Relaxed structures from a DFT study of Al at the coincidence interface of Ir(111) with bcc Ta(110)

They can include metastable forms and reference structures, such as a clean host or a free molecule. Learned potentials proposed many of the starting structures, and made any amorphous part.

A periodic cell (AlIr71Ta40), relaxed in r2SCAN with the first 22 atoms held:
112
Lattice="-4.078 7.0634 0 -6.7967 -7.0634 0 -0.947 -0.6161 22.7645" pbc="T T T"
Ta -8.378 -6.227 19.543
Ta -6.576 -2.019 19.515
Ta -7.019 0.836 19.543
Ta -5.216 5.044 19.515
Ta -5.884 -4.932 19.557
Ta -8.95 -3.5 19.553
Ta -9.434 -0.747 19.55
Ta -3.997 -0.747 19.55
Ta -4.524 2.131 19.557
Ta -7.591 3.563 19.553
Ir -7.077 -4.745 21.827
Ir -8.327 -2.372 21.829
Ir -5.56 -2.445 21.777
Ir -2.89 -2.372 21.829
Ir -2.92 2.25 21.818
Ir -8.357 2.25 21.818
Ir -5.717 2.318 21.827
Ir -4.201 4.618 21.777
Ir -7.022 -0.145 21.869
Ir -1.585 -0.145 21.869
Ir -9.772 0.006 21.919
Ir -4.335 0.006 21.919
Ir -7.446 -4.966 1.348
Ir -8.765 -2.605 1.338
Ir -6.061 -2.576 1.31
Ir -3.326 -2.606 1.334
Ir -10.144 -0.252 1.339
Ir -4.705 -0.25 1.342
Ir -6.076 2.101 1.341
Ir -4.7 4.487 1.313
Ir -7.459 -0.215 1.353
Ir -2.019 -0.215 1.351
Ir -8.809 2.156 1.369
Ir -3.377 2.155 1.358
Ir -4.716 -3.362 3.546
Ir -6.078 -1.015 3.55
Ir -3.361 -1.024 3.547
Ir -7.452 1.344 3.543
Ir -1.998 1.345 3.547
Ir -6.083 -5.732 3.555
Ir -7.424 -3.368 3.551
Ir -8.794 -1.022 3.553
Ir -4.723 1.331 3.556
Ir -6.068 3.689 3.552
Ir -3.357 3.701 3.556
Ir -4.722 6.046 3.552
Ir -8.794 -4.154 5.768
Ir -6.069 -4.162 5.766
Ir -10.158 -1.796 5.769
Ir -7.429 -1.798 5.769
Ir -4.722 -1.789 5.763
Ir -2.008 -1.805 5.773
Ir -8.796 0.547 5.765
Ir -6.078 0.541 5.782
Ir -3.366 0.536 5.76
Ir -0.657 0.555 5.766
Ir -7.437 2.909 5.771
Ir -4.718 2.892 5.773
Ir -7.447 -4.925 7.973
Ir -8.81 -2.565 7.974
Ir -6.066 -2.592 7.959
Ir -3.39 -2.535 7.976
Ir -7.474 -0.254 8.004
Ir -10.189 -0.211 7.985
Al -4.77 -0.199 8.03
Ir -1.998 -0.233 7.993
Ir -8.771 2.098 7.959
Ir -6.07 2.135 7.968
Ir -3.356 2.069 7.961
Ir -4.707 4.457 7.965
Ir -4.701 -3.42 10.146
Ir -7.458 -3.294 10.2
Ir -7.38 1.316 10.242
Ir -1.966 1.312 10.248
Ir -3.344 3.634 10.153
Ir -6.092 3.781 10.209
Ir -6.11 -5.679 10.261
Ir -6.156 -1.067 10.274
Ir -8.904 -0.983 10.318
Ir -3.485 -0.973 10.305
Ir -4.75 1.402 10.296
Ir -4.785 5.999 10.255
Ta -7.412 -4.284 12.531
Ta -4.995 -2.7 12.536
Ta -5.472 0.047 12.535
Ta -10.924 0.05 12.527
Ta -8.559 1.491 12.518
Ta -3.117 1.501 12.536
Ta -6.053 2.781 12.536
Ta -3.64 4.371 12.535
Ta -7.86 -1.424 12.569
Ta -2.433 -1.418 12.554
Ta -5.923 -4.908 14.886
Ta -8.916 -3.487 14.857
Ta -6.456 -2.084 14.893
Ta -9.442 -0.665 14.898
Ta -4.002 -0.667 14.904
Ta -7.021 0.757 14.885
Ta -1.585 0.753 14.885
Ta -4.564 2.16 14.889
Ta -7.557 3.575 14.857
Ta -5.098 4.98 14.895
Ta -7.413 -4.199 17.193
Ta -4.992 -2.78 17.182
Ta -7.977 -1.361 17.186
Ta -2.538 -1.361 17.189
Ta -10.951 0.044 17.22
Ta -5.515 0.044 17.223
Ta -8.513 1.461 17.193
Ta -3.077 1.463 17.195
Ta -6.055 2.864 17.194
Ta -3.634 4.284 17.182

A periodic cell (AlIr71Ta40), relaxed in r2SCAN with the first 22 atoms held:
112
Lattice="-4.078 7.0634 0 -6.7967 -7.0634 0 -0.947 -0.6161 22.7645" pbc="T T T"
Ta -8.378 -6.227 19.543
Ta -6.576 -2.019 19.515
Ta -7.019 0.836 19.543
Ta -5.216 5.044 19.515
Ta -5.884 -4.932 19.557
Ta -8.95 -3.5 19.553
Ta -9.434 -0.747 19.55
Ta -3.997 -0.747 19.55
Ta -4.524 2.131 19.557
Ta -7.591 3.563 19.553
Ir -7.077 -4.745 21.827
Ir -8.327 -2.372 21.829
Ir -5.56 -2.445 21.777
Ir -2.89 -2.372 21.829
Ir -2.92 2.25 21.818
Ir -8.357 2.25 21.818
Ir -5.717 2.318 21.827
Ir -4.201 4.618 21.777
Ir -7.022 -0.145 21.869
Ir -1.585 -0.145 21.869
Ir -9.772 0.006 21.919
Ir -4.335 0.006 21.919
Ir -7.43 -4.969 1.341
Ir -8.76 -2.614 1.336
Ir -6.062 -2.586 1.321
Ir -10.136 -0.256 1.338
Ir -4.7 -0.259 1.334
Ir -6.072 2.093 1.34
Ir -4.69 4.482 1.311
Ir -3.316 -2.609 1.352
Ir -7.45 -0.219 1.357
Ir -2.011 -0.218 1.354
Ir -8.805 2.147 1.358
Ir -3.368 2.147 1.362
Ir -7.405 -3.379 3.542
Ir -3.346 -1.038 3.54
Ir -6.06 3.683 3.542
Ir -6.071 -5.739 3.555
Ir -4.704 -3.371 3.556
Ir -8.784 -1.037 3.554
Ir -6.065 -1.022 3.555
Ir -7.429 1.331 3.556
Ir -4.707 1.325 3.551
Ir -1.996 1.331 3.556
Ir -3.342 3.692 3.556
Ir -4.709 6.036 3.555
Ir -8.787 -4.169 5.773
Ir -6.063 -4.175 5.762
Ir -10.143 -1.817 5.776
Ir -7.416 -1.819 5.772
Ir -4.696 -1.809 5.77
Ir -1.983 -1.814 5.775
Ir -8.785 0.525 5.767
Ir -6.066 0.546 5.769
Ir -3.353 0.542 5.773
Ir -0.647 0.541 5.777
Ir -7.418 2.906 5.765
Ir -4.699 2.891 5.758
Ir -7.402 -4.938 7.983
Ir -8.78 -2.596 7.975
Ir -6.04 -2.631 7.962
Ir -3.341 -2.58 7.978
Ir -7.428 -0.258 8.006
Ir -10.174 -0.233 7.982
Ir -4.729 -0.217 7.977
Ir -1.999 -0.242 8.01
Al -3.319 2.046 7.977
Ir -8.762 2.071 7.957
Ir -6.081 2.11 7.975
Ir -4.658 4.406 7.955
Ir -4.65 -3.466 10.167
Ir -7.41 -3.333 10.204
Ir -6.093 -1.092 10.247
Ir -3.288 3.54 10.164
Ir -6.03 3.737 10.189
Ir -4.716 5.967 10.245
Ir -6.053 -5.723 10.263
Ir -8.863 -1.031 10.259
Ir -3.425 -1.018 10.259
Ir -7.345 1.267 10.299
Ir -4.708 1.34 10.261
Ir -1.879 1.262 10.321
Ta -6.891 -6.958 12.527
Ta -5.013 -2.663 12.525
Ta -2.437 -1.401 12.549
Ta -5.519 0.099 12.523
Ta -8.571 1.524 12.539
Ta -3.136 1.523 12.532
Ta -6.067 2.822 12.543
Ta -3.646 4.411 12.506
Ta -7.432 -4.234 12.554
Ta -7.874 -1.389 12.553
Ta -5.931 -4.881 14.896
Ta -8.938 -3.454 14.857
Ta -6.471 -2.056 14.89
Ta -9.455 -0.637 14.887
Ta -4.015 -0.636 14.888
Ta -7.029 0.782 14.895
Ta -1.595 0.782 14.894
Ta -4.574 2.189 14.888
Ta -7.571 3.605 14.861
Ta -5.111 5.011 14.888
Ta -7.419 -4.185 17.196
Ta -4.999 -2.764 17.18
Ta -7.982 -1.346 17.188
Ta -2.545 -1.347 17.185
Ta -10.958 0.054 17.22
Ta -5.521 0.055 17.222
Ta -8.518 1.475 17.197
Ta -3.082 1.476 17.193
Ta -6.06 2.878 17.194
Ta -3.64 4.299 17.18

A periodic cell (AlIr71Ta40), relaxed in r2SCAN with the first 22 atoms held:
112
Lattice="-4.078 7.0634 0 -6.7967 -7.0634 0 -0.947 -0.6161 22.7645" pbc="T T T"
Ta -8.378 -6.227 19.543
Ta -6.576 -2.019 19.515
Ta -7.019 0.836 19.543
Ta -5.216 5.044 19.515
Ta -5.884 -4.932 19.557
Ta -8.95 -3.5 19.553
Ta -9.434 -0.747 19.55
Ta -3.997 -0.747 19.55
Ta -4.524 2.131 19.557
Ta -7.591 3.563 19.553
Ir -7.077 -4.745 21.827
Ir -8.327 -2.372 21.829
Ir -5.56 -2.445 21.777
Ir -2.89 -2.372 21.829
Ir -2.92 2.25 21.818
Ir -8.357 2.25 21.818
Ir -5.717 2.318 21.827
Ir -4.201 4.618 21.777
Ir -7.022 -0.145 21.869
Ir -1.585 -0.145 21.869
Ir -9.772 0.006 21.919
Ir -4.335 0.006 21.919
Ir -7.432 -4.957 1.347
Ir -8.754 -2.603 1.336
Ir -6.053 -2.571 1.312
Ir -3.327 -2.606 1.344
Ir -10.135 -0.245 1.336
Ir -4.699 -0.244 1.34
Ir -6.073 2.104 1.343
Ir -4.689 4.494 1.324
Ir -7.451 -0.209 1.356
Ir -2.015 -0.208 1.352
Ir -8.805 2.157 1.356
Ir -3.369 2.157 1.355
Ir -4.695 -3.346 3.544
Ir -3.348 3.715 3.541
Ir -4.711 6.048 3.539
Ir -6.074 -5.723 3.553
Ir -7.413 -3.368 3.553
Ir -8.785 -1.017 3.555
Ir -6.069 -1.012 3.553
Ir -3.345 -1.011 3.554
Ir -7.435 1.348 3.558
Ir -4.709 1.343 3.555
Ir -1.993 1.349 3.554
Ir -6.056 3.696 3.552
Ir -7.436 -6.495 5.769
Ir -8.771 -4.154 5.772
Ir -6.064 -4.156 5.764
Ir -10.143 -1.786 5.768
Ir -7.422 -1.802 5.779
Ir -4.703 -1.789 5.771
Ir -1.977 -1.797 5.77
Ir -8.795 0.548 5.775
Ir -6.074 0.563 5.774
Ir -3.342 0.555 5.766
Ir -7.423 2.92 5.761
Ir -4.691 2.921 5.762
Al -7.418 -4.906 8
Ir -8.769 -2.572 7.977
Ir -6.044 -2.607 7.964
Ir -3.356 -2.563 7.977
Ir -10.182 -0.174 7.977
Ir -7.445 -0.233 8.009
Ir -4.726 -0.197 7.984
Ir -2.003 -0.228 7.999
Ir -8.744 2.112 7.957
Ir -3.335 2.09 7.962
Ir -6.057 2.158 7.975
Ir -4.664 4.478 7.96
Ir -3.286 3.643 10.146
Ir -4.663 -3.422 10.157
Ir -7.413 -3.255 10.247
Ir -6.115 -1.035 10.238
Ir -6.047 3.793 10.208
Ir -4.748 6.037 10.227
Ir -6.085 -5.652 10.279
Ir -8.875 -0.955 10.306
Ir -3.44 -0.968 10.295
Ir -7.366 1.33 10.256
Ir -1.922 1.345 10.258
Ir -4.72 1.401 10.279
Ta -7.447 -4.32 12.541
Ta -5.047 -2.711 12.53
Ta -10.958 0.023 12.535
Ta -5.528 0.044 12.528
Ta -8.586 1.466 12.524
Ta -3.149 1.466 12.524
Ta -6.097 2.768 12.531
Ta -3.687 4.344 12.524
Ta -7.897 -1.451 12.569
Ta -2.462 -1.441 12.565
Ta -5.942 -4.921 14.891
Ta -8.949 -3.507 14.857
Ta -6.484 -2.098 14.893
Ta -9.468 -0.68 14.901
Ta -4.033 -0.676 14.898
Ta -7.049 0.741 14.882
Ta -1.609 0.741 14.883
Ta -4.594 2.142 14.888
Ta -7.59 3.563 14.859
Ta -5.125 4.966 14.891
Ta -7.427 -4.206 17.195
Ta -5.007 -2.786 17.181
Ta -7.991 -1.369 17.189
Ta -2.553 -1.366 17.188
Ta -10.964 0.037 17.221
Ta -5.528 0.036 17.221
Ta -8.526 1.456 17.194
Ta -3.09 1.457 17.194
Ta -6.067 2.858 17.192
Ta -3.647 4.276 17.181

A periodic cell (AlIr71Ta40), relaxed in r2SCAN with the first 22 atoms held:
112
Lattice="-4.078 7.0634 0 -6.7967 -7.0634 0 -0.947 -0.6161 22.7645" pbc="T T T"
Ta -8.378 -6.227 19.543
Ta -6.576 -2.019 19.515
Ta -7.019 0.836 19.543
Ta -5.216 5.044 19.515
Ta -5.884 -4.932 19.557
Ta -8.95 -3.5 19.553
Ta -9.434 -0.747 19.55
Ta -3.997 -0.747 19.55
Ta -4.524 2.131 19.557
Ta -7.591 3.563 19.553
Ir -7.077 -4.745 21.827
Ir -8.327 -2.372 21.829
Ir -5.56 -2.445 21.777
Ir -2.89 -2.372 21.829
Ir -2.92 2.25 21.818
Ir -8.357 2.25 21.818
Ir -5.717 2.318 21.827
Ir -4.201 4.618 21.777
Ir -7.022 -0.145 21.869
Ir -1.585 -0.145 21.869
Ir -9.772 0.006 21.919
Ir -4.335 0.006 21.919
Ir -7.426 -4.963 1.343
Ir -8.75 -2.61 1.336
Ir -6.046 -2.578 1.311
Ir -3.315 -2.611 1.336
Ir -10.134 -0.253 1.338
Ir -6.069 2.099 1.339
Ir -4.688 4.486 1.317
Ir -7.454 -0.219 1.36
Ir -4.688 -0.247 1.352
Ir -2.004 -0.216 1.355
Ir -8.8 2.153 1.36
Ir -3.361 2.155 1.357
Ir -8.768 -1.023 3.542
Ir -3.345 -1.026 3.544
Ir -4.702 1.325 3.541
Ir -6.062 -5.736 3.554
Ir -7.407 -3.376 3.554
Ir -4.691 -3.362 3.557
Ir -6.062 -1.022 3.551
Ir -7.42 1.341 3.557
Ir -1.986 1.337 3.56
Ir -6.042 3.688 3.551
Ir -3.335 3.702 3.555
Ir -4.699 6.04 3.555
Ir -7.424 -6.523 5.781
Ir -8.775 -4.161 5.774
Ir -6.045 -4.166 5.767
Ir -10.135 -1.807 5.775
Ir -7.413 -1.807 5.766
Ir -4.688 -1.792 5.766
Ir -1.966 -1.813 5.776
Ir -8.773 0.533 5.77
Ir -6.06 0.549 5.774
Ir -3.339 0.535 5.767
Ir -7.399 2.907 5.769
Ir -4.69 2.905 5.767
Ir -7.412 -4.931 7.983
Ir -8.751 -2.571 7.982
Ir -6.021 -2.614 7.961
Ir -3.359 -2.585 7.974
Ir -7.43 -0.252 8.004
Ir -1.985 -0.261 8
Ir -10.158 -0.227 7.98
Ir -4.713 -0.209 7.978
Ir -8.739 2.092 7.966
Ir -3.311 2.092 7.959
Ir -6.036 2.165 7.974
Al -4.652 4.459 7.965
Ir -4.626 -3.454 10.18
Ir -7.37 -3.313 10.214
Ir -6.083 -1.069 10.24
Ir -3.261 3.615 10.174
Ir -5.993 3.767 10.203
Ir -4.712 5.982 10.234
Ir -6.058 -5.697 10.263
Ir -8.856 -1.007 10.278
Ir -3.4 -0.999 10.261
Ir -7.339 1.298 10.277
Ir -1.892 1.296 10.283
Ir -4.697 1.381 10.254
Ta -7.47 -4.28 12.543
Ta -5.06 -2.704 12.531
Ta -11.002 0.063 12.523
Ta -5.545 0.064 12.523
Ta -8.607 1.47 12.529
Ta -3.162 1.482 12.526
Ta -6.137 2.783 12.529
Ta -3.729 4.364 12.52
Ta -7.908 -1.438 12.562
Ta -2.487 -1.427 12.564
Ta -5.958 -4.91 14.89
Ta -8.966 -3.487 14.856
Ta -6.497 -2.085 14.893
Ta -9.483 -0.665 14.888
Ta -4.045 -0.664 14.896
Ta -7.058 0.753 14.885
Ta -1.623 0.754 14.888
Ta -4.601 2.157 14.881
Ta -7.603 3.573 14.867
Ta -5.141 4.978 14.89
Ta -7.433 -4.201 17.194
Ta -5.013 -2.78 17.182
Ta -7.997 -1.363 17.187
Ta -2.558 -1.362 17.189
Ta -10.97 0.04 17.218
Ta -5.534 0.042 17.22
Ta -8.531 1.462 17.193
Ta -3.095 1.462 17.193
Ta -6.072 2.863 17.195
Ta -3.653 4.283 17.179

A periodic cell (AlIr71Ta40), relaxed in r2SCAN with the first 22 atoms held:
112
Lattice="-4.078 7.0634 0 -6.7967 -7.0634 0 -0.947 -0.6161 22.7645" pbc="T T T"
Ta -8.378 -6.227 19.543
Ta -6.576 -2.019 19.515
Ta -7.019 0.836 19.543
Ta -5.216 5.044 19.515
Ta -5.884 -4.932 19.557
Ta -8.95 -3.5 19.553
Ta -9.434 -0.747 19.55
Ta -3.997 -0.747 19.55
Ta -4.524 2.131 19.557
Ta -7.591 3.563 19.553
Ir -7.077 -4.745 21.827
Ir -8.327 -2.372 21.829
Ir -5.56 -2.445 21.777
Ir -2.89 -2.372 21.829
Ir -2.92 2.25 21.818
Ir -8.357 2.25 21.818
Ir -5.717 2.318 21.827
Ir -4.201 4.618 21.777
Ir -7.022 -0.145 21.869
Ir -1.585 -0.145 21.869
Ir -9.772 0.006 21.919
Ir -4.335 0.006 21.919
Ir -8.762 -2.611 1.335
Ir -6.054 -2.577 1.311
Ir -3.323 -2.61 1.338
Ir -10.14 -0.257 1.335
Ir -4.7 -0.255 1.337
Ir -6.077 2.098 1.342
Ir -4.697 4.486 1.314
Ir -7.43 -4.961 1.354
Ir -7.454 -0.218 1.357
Ir -2.016 -0.219 1.354
Ir -3.377 2.148 1.363
Ir -8.806 2.151 1.357
Ir -6.081 -5.735 3.544
Ir -7.42 -3.382 3.54
Ir -8.789 -1.03 3.55
Ir -4.708 1.333 3.542
Ir -4.709 -3.367 3.555
Ir -6.076 -1.022 3.55
Ir -3.356 -1.029 3.553
Ir -7.438 1.333 3.556
Ir -2.001 1.333 3.558
Ir -6.061 3.68 3.553
Ir -3.347 3.702 3.558
Ir -4.713 6.042 3.553
Ir -7.44 -6.509 5.767
Ir -8.781 -4.159 5.774
Ir -6.067 -4.171 5.767
Ir -10.143 -1.798 5.77
Ir -7.433 -1.799 5.77
Ir -4.723 -1.807 5.774
Ir -1.994 -1.811 5.769
Ir -8.787 0.528 5.766
Ir -6.085 0.542 5.763
Ir -3.361 0.53 5.76
Ir -7.432 2.891 5.78
Ir -4.703 2.894 5.764
Ir -7.418 -4.927 7.978
Ir -8.799 -2.555 7.98
Ir -6.054 -2.607 7.957
Ir -3.373 -2.587 7.982
Al -7.443 -0.272 8.038
Ir -2.013 -0.255 8.002
Ir -10.204 -0.233 7.98
Ir -4.732 -0.212 7.973
Ir -8.75 2.042 7.965
Ir -6.065 2.125 7.973
Ir -3.342 2.073 7.959
Ir -4.686 4.448 7.961
Ir -6.081 -5.704 10.25
Ir -4.682 -3.46 10.166
Ir -7.436 -3.289 10.198
Ir -3.336 3.605 10.158
Ir -6.077 3.755 10.2
Ir -6.117 -1.08 10.26
Ir -8.913 -1.025 10.323
Ir -3.456 -1.024 10.294
Ir -7.377 1.281 10.293
Ir -4.744 1.346 10.258
Ir -1.935 1.292 10.257
Ir -4.766 5.983 10.254
Ta -7.421 -4.259 12.533
Ta -5.004 -2.667 12.531
Ta -10.938 0.083 12.527
Ta -5.488 0.088 12.54
Ta -8.568 1.519 12.541
Ta -3.123 1.52 12.523
Ta -6.063 2.807 12.539
Ta -3.64 4.394 12.526
Ta -7.85 -1.392 12.566
Ta -2.431 -1.401 12.564
Ta -5.928 -4.885 14.889
Ta -8.921 -3.467 14.853
Ta -6.462 -2.064 14.894
Ta -9.446 -0.644 14.893
Ta -4.006 -0.645 14.9
Ta -7.022 0.776 14.898
Ta -1.586 0.775 14.888
Ta -4.565 2.178 14.888
Ta -7.563 3.596 14.86
Ta -5.102 4.999 14.891
Ta -7.416 -4.189 17.192
Ta -4.994 -2.77 17.184
Ta -7.979 -1.352 17.187
Ta -2.539 -1.35 17.187
Ta -10.954 0.054 17.221
Ta -5.517 0.053 17.224
Ta -8.516 1.472 17.196
Ta -3.077 1.471 17.194
Ta -6.056 2.874 17.194
Ta -3.635 4.294 17.18

A periodic cell (AlIr71Ta40), relaxed in r2SCAN with the first 22 atoms held:
112
Lattice="-4.078 7.0634 0 -6.7967 -7.0634 0 -0.947 -0.6161 22.7645" pbc="T T T"
Ta -8.378 -6.227 19.543
Ta -6.576 -2.019 19.515
Ta -7.019 0.836 19.543
Ta -5.216 5.044 19.515
Ta -5.884 -4.932 19.557
Ta -8.95 -3.5 19.553
Ta -9.434 -0.747 19.55
Ta -3.997 -0.747 19.55
Ta -4.524 2.131 19.557
Ta -7.591 3.563 19.553
Ir -7.077 -4.745 21.827
Ir -8.327 -2.372 21.829
Ir -5.56 -2.445 21.777
Ir -2.89 -2.372 21.829
Ir -2.92 2.25 21.818
Ir -8.357 2.25 21.818
Ir -5.717 2.318 21.827
Ir -4.201 4.618 21.777
Ir -7.022 -0.145 21.869
Ir -1.585 -0.145 21.869
Ir -9.772 0.006 21.919
Ir -4.335 0.006 21.919
Ir -7.435 -4.96 1.341
Ir -8.762 -2.606 1.341
Ir -6.056 -2.576 1.31
Ir -3.325 -2.607 1.337
Ir -10.138 -0.251 1.337
Ir -4.709 -0.253 1.343
Ir -6.077 2.103 1.343
Ir -4.698 4.487 1.31
Ir -7.456 -0.212 1.355
Ir -2.013 -0.209 1.366
Ir -8.811 2.154 1.359
Ir -3.375 2.155 1.356
Ir -7.424 -3.372 3.55
Ir -6.07 -1.013 3.543
Ir -2.005 1.333 3.546
Ir -4.722 6.048 3.54
Ir -6.079 -5.729 3.557
Ir -4.713 -3.359 3.556
Ir -8.793 -1.025 3.555
Ir -3.358 -1.027 3.552
Ir -7.441 1.338 3.56
Ir -4.718 1.338 3.556
Ir -6.061 3.693 3.55
Ir -3.348 3.707 3.551
Ir -8.791 -4.15 5.764
Ir -6.073 -4.16 5.771
Ir -10.148 -1.803 5.771
Ir -7.437 -1.809 5.774
Ir -4.72 -1.794 5.764
Ir -1.988 -1.794 5.764
Ir -8.8 0.528 5.778
Ir -3.356 0.536 5.768
Ir -6.087 0.551 5.775
Ir -0.651 0.555 5.772
Ir -7.429 2.909 5.771
Ir -4.701 2.908 5.761
Ir -7.442 -4.891 7.965
Ir -6.022 -2.596 7.961
Ir -3.36 -2.563 7.981
Al -8.8 -2.543 7.983
Ir -7.463 -0.259 8.016
Ir -10.179 -0.212 7.982
Ir -4.754 -0.215 7.983
Ir -2.003 -0.232 8.004
Ir -8.777 2.089 7.969
Ir -3.343 2.095 7.951
Ir -6.06 2.151 7.977
Ir -4.703 4.453 7.956
Ir -3.308 3.655 10.138
Ir -4.68 -3.435 10.17
Ir -7.458 -3.274 10.201
Ir -7.378 1.33 10.247
Ir -1.943 1.34 10.231
Ir -6.071 3.781 10.221
Ir -4.754 6.008 10.24
Ir -6.099 -5.668 10.27
Ir -6.138 -1.062 10.259
Ir -8.893 -0.961 10.347
Ir -3.453 -0.981 10.297
Ir -4.736 1.392 10.268
Ta -7.411 -4.288 12.52
Ta -5.002 -2.697 12.541
Ta -10.932 0.038 12.529
Ta -5.492 0.054 12.527
Ta -8.568 1.488 12.524
Ta -3.119 1.485 12.523
Ta -6.07 2.78 12.54
Ta -3.651 4.354 12.524
Ta -7.868 -1.432 12.584
Ta -2.44 -1.422 12.564
Ta -8.922 -3.494 14.85
Ta -5.93 -4.908 14.888
Ta -6.462 -2.086 14.897
Ta -9.452 -0.666 14.902
Ta -4.011 -0.667 14.901
Ta -7.029 0.752 14.884
Ta -1.59 0.751 14.883
Ta -4.567 2.153 14.884
Ta -7.567 3.572 14.864
Ta -5.104 4.976 14.886
Ta -7.419 -4.201 17.193
Ta -4.996 -2.782 17.184
Ta -7.981 -1.363 17.188
Ta -2.542 -1.363 17.188
Ta -10.955 0.043 17.221
Ta -5.518 0.043 17.222
Ta -8.518 1.461 17.195
Ta -3.08 1.46 17.194
Ta -6.058 2.863 17.193
Ta -3.637 4.282 17.179

A periodic cell (AlIr71Ta40), relaxed in r2SCAN with the first 22 atoms held:
112
Lattice="-4.078 7.0634 0 -6.7967 -7.0634 0 -0.947 -0.6161 22.7645" pbc="T T T"
Ta -8.378 -6.227 19.543
Ta -6.576 -2.019 19.515
Ta -7.019 0.836 19.543
Ta -5.216 5.044 19.515
Ta -5.884 -4.932 19.557
Ta -8.95 -3.5 19.553
Ta -9.434 -0.747 19.55
Ta -3.997 -0.747 19.55
Ta -4.524 2.131 19.557
Ta -7.591 3.563 19.553
Ir -7.077 -4.745 21.827
Ir -8.327 -2.372 21.829
Ir -5.56 -2.445 21.777
Ir -2.89 -2.372 21.829
Ir -2.92 2.25 21.818
Ir -8.357 2.25 21.818
Ir -5.717 2.318 21.827
Ir -4.201 4.618 21.777
Ir -7.022 -0.145 21.869
Ir -1.585 -0.145 21.869
Ir -9.772 0.006 21.919
Ir -4.335 0.006 21.919
Ir -7.415 -4.969 1.339
Ir -8.741 -2.614 1.34
Ir -6.037 -2.582 1.312
Ir -3.302 -2.613 1.339
Ir -10.121 -0.258 1.338
Ir -4.684 -0.258 1.338
Ir -6.055 2.095 1.341
Ir -4.677 4.482 1.313
Ir -7.435 -0.22 1.356
Ir -1.999 -0.22 1.356
Ir -8.788 2.148 1.356
Ir -3.35 2.146 1.361
Ir -6.038 -5.74 3.546
Ir -7.381 -3.384 3.55
Ir -6.039 -1.029 3.547
Ir -4.681 6.034 3.547
Ir -4.673 -3.37 3.554
Ir -8.756 -1.035 3.555
Ir -3.319 -1.035 3.552
Ir -7.406 1.332 3.551
Ir -4.686 1.325 3.556
Ir -1.965 1.333 3.551
Ir -6.028 3.68 3.552
Ir -3.319 3.694 3.554
Ir -7.406 -6.518 5.744
Ir -8.746 -4.18 5.745
Ir -6.025 0.547 5.746
Ir -6.018 -4.182 5.769
Ir -10.1 -1.808 5.764
Ir -7.376 -1.821 5.765
Ir -4.66 -1.81 5.768
Ir -1.938 -1.817 5.777
Ir -8.744 0.524 5.767
Ir -3.309 0.528 5.761
Ir -7.384 2.892 5.774
Ir -4.664 2.89 5.772
Ir -7.383 -4.934 7.979
Ir -8.728 -2.613 7.957
Ir -5.973 -2.635 7.963
Ir -3.285 -2.595 7.992
Ir -7.367 -0.261 7.973
Ir -1.948 -0.251 7.999
Ir -10.131 -0.227 7.971
Ir -4.687 -0.224 7.971
Ir -8.727 2.063 7.978
Ir -6.026 2.116 8.002
Ir -3.286 2.078 7.978
Ir -4.609 4.436 7.968
Al -8.855 -0.988 9.983
Ir -4.549 -3.492 10.206
Ir -7.326 -3.279 10.207
Ir -5.98 -1.089 10.219
Ir -3.361 -0.999 10.246
Ir -3.217 3.633 10.217
Ir -5.964 3.747 10.222
Ir -6.043 -5.697 10.283
Ir -4.692 1.344 10.277
Ir -1.867 1.294 10.287
Ir -4.696 5.98 10.274
Ir -7.369 1.148 10.384
Ta -7.012 -6.957 12.537
Ta -7.563 -4.217 12.544
Ta -5.143 -2.701 12.519
Ta -7.981 -1.393 12.508
Ta -5.634 0.077 12.546
Ta -3.206 1.463 12.531
Ta -2.539 -1.44 12.574
Ta -8.668 1.505 12.573
Ta -6.181 2.796 12.551
Ta -3.786 4.358 12.55
Ta -6.017 -4.886 14.899
Ta -9.017 -3.47 14.875
Ta -3.573 -3.47 14.873
Ta -6.576 -2.055 14.854
Ta -4.091 -0.654 14.894
Ta -9.521 -0.647 14.867
Ta -7.1 0.776 14.91
Ta -1.668 0.766 14.901
Ta -4.634 2.164 14.897
Ta -5.185 4.994 14.904
Ta -7.459 -4.19 17.2
Ta -5.045 -2.77 17.174
Ta -2.584 -1.36 17.196
Ta -8.02 -1.35 17.185
Ta -10.989 0.049 17.219
Ta -5.553 0.047 17.221
Ta -8.554 1.476 17.199
Ta -3.113 1.465 17.199
Ta -6.093 2.868 17.202
Ta -3.673 4.291 17.183
